Relaxed crystal structures

K2ReCl2F4 (I4/mmm), relaxed in r2SCAN:
{"group": "I4/mmm", "cell": {"a": 5.561, "c": 14.521}, "sites": [["K", "4e", 0, 0, 0.3807], ["Re", "2a", 0, 0, 0], ["Cl", "4e", 0, 0, 0.1636], ["F", "8h", 0.2481, 0.2481, 0]]}

K2ReCl2F4 (I4/mmm), relaxed in r2SCAN:
{"group": "I4/mmm", "cell": {"a": 6.866, "c": 8.697}, "sites": [["K", "4d", 0, 0.5, 0.25], ["Re", "2a", 0, 0, 0], ["Cl", "4e", 0, 0, 0.2726], ["F", "8i", 0.2851, 0, 0]]}

K2ReCl2F4 (P-1), relaxed in r2SCAN:
{"group": "P-1", "cell": {"a": 9.965, "b": 6.286, "c": 5.994, "alpha": 97.09, "beta": 100.02, "gamma": 87.62}, "sites": [["K", "2i", 0.1547, 0.7323, 0.7202], ["K", "2i", 0.4774, 0.7551, 0.2539], ["Re", "2i", 0.7235, 0.7208, -0.1449], ["Cl", "2i", 0.9396, 0.7545, 0.0804], ["Cl", "2i", 0.7708, -0.0747, 0.5795], ["F", "2i", 0.6606, 0.9775, 0.0363], ["F", "2i", 0.669, 0.5346, 0.0658], ["F", "2i", 0.5339, 0.6938, 0.6943], ["F", "2i", 0.7659, 0.4564, 0.6706]]}

K2ReCl2F4 (Pnma), relaxed in r2SCAN:
{"group": "Pnma", "cell": {"a": 12.949, "b": 8.817, "c": 6.821}, "sites": [["K", "8d", 0.1105, -0.005, 0.7832], ["Re", "4c", 0.1174, 0.25, 0.1994], ["Cl", "4c", 0.2186, 0.25, 0.4861], ["Cl", "4c", 0.2633, 0.25, 0.9955], ["F", "4c", -0.0102, 0.25, 0.3537], ["F", "4c", 0.0285, 0.25, 0.9656], ["F", "8d", 0.1067, 0.0288, 0.1904]]}

K2ReCl2F4 (C2/m), relaxed in r2SCAN:
{"group": "C2/m", "cell": {"a": 11.718, "b": 6.053, "c": 4.925, "beta": 87}, "sites": [["K", "4i", 0.3673, 0, 0.6721], ["Re", "2a", 0, 0, 0], ["Cl", "4i", 0.1824, 0, 0.1873], ["F", "8j", 0.9472, 0.2411, 0.2412]]}

K2ReCl2F4 (R-3), relaxed in r2SCAN:
{"group": "R-3", "cell": {"a": 10.889, "c": 15.637}, "sites": [["K", "18f", 0.3726, 0.0185, 0.9157], ["Re", "3a", 0, 0, 0], ["Re", "6c", 0, 0, 0.3481], ["Cl", "18f", 0.1926, 0.0325, 0.0854], ["F", "18f", 0.1635, 0.0276, 0.4167], ["F", "18f", 0.8327, -0.0354, 0.2814]]}

K2ReCl2F4 (P21/m), relaxed in r2SCAN:
{"group": "P2_1/m", "cell": {"a": 7.539, "b": 6.747, "c": 9.111, "beta": 93.8}, "sites": [["K", "2e", 0.2275, 0.75, 0.4919], ["K", "2e", 0.2025, 0.75, 1.0109], ["Re", "2e", 0.2006, 0.25, 0.254], ["Cl", "2e", 0.5071, 0.25, 0.2225], ["Cl", "2e", 0.2386, 0.25, 0.5137], ["F", "2e", 0.9415, 0.25, 0.2661], ["F", "2e", 0.1479, 0.25, 1.0408], ["F", "4f", 0.1932, 0.5398, 0.2496]]}

K2ReCl2F4 (P21), relaxed in r2SCAN:
{"group": "P2_1", "cell": {"a": 6.518, "b": 11.174, "c": 6.266, "beta": 117.93}, "sites": [["K", "2a", 0.604, 0.395, 0.3421], ["K", "2a", -0.018, 0.1506, 0.1114], ["Re", "2a", 0.3737, 0.2173, 0.7663], ["Cl", "2a", 0.1112, 0.3456, 0.8181], ["Cl", "2a", 0.4749, 0.1144, 0.1299], ["F", "2a", 0.3035, 0.2964, 0.4606], ["F", "2a", 0.639, 0.3233, 0.9473], ["F", "2a", 0.5877, 0.1127, 0.7146], ["F", "2a", 0.1316, 0.1013, 0.5741]]}

K2ReCl2F4 (P42/mnm), relaxed in r2SCAN:
{"group": "P4_2/mnm", "cell": {"a": 6.345, "c": 9.934}, "sites": [["K", "4d", 0, 0.5, 0.25], ["Re", "2a", 0, 0, 0], ["Cl", "4f", 0.264, 0.264, 0], ["F", "8j", 0.3464, 0.3464, 0.3595]]}

K2ReCl2F4 (P-1), relaxed in r2SCAN+rVV10:
{"group": "P-1", "cell": {"a": 9.809, "b": 6.221, "c": 5.866, "alpha": 97.21, "beta": 101.35, "gamma": 87.33}, "sites": [["K", "2i", 0.1429, 0.734, 0.704], ["K", "2i", 0.4748, 0.757, 0.2527], ["Re", "2i", 0.7254, 0.7191, 0.8667], ["Cl", "2i", 0.9479, 0.7532, 0.0993], ["Cl", "2i", 0.7726, 0.9186, 0.5818], ["F", "2i", 0.6645, 0.9815, 0.0485], ["F", "2i", 0.6725, 0.5333, 0.083], ["F", "2i", 0.5309, 0.6951, 0.7017], ["F", "2i", 0.7642, 0.4496, 0.6789]]}
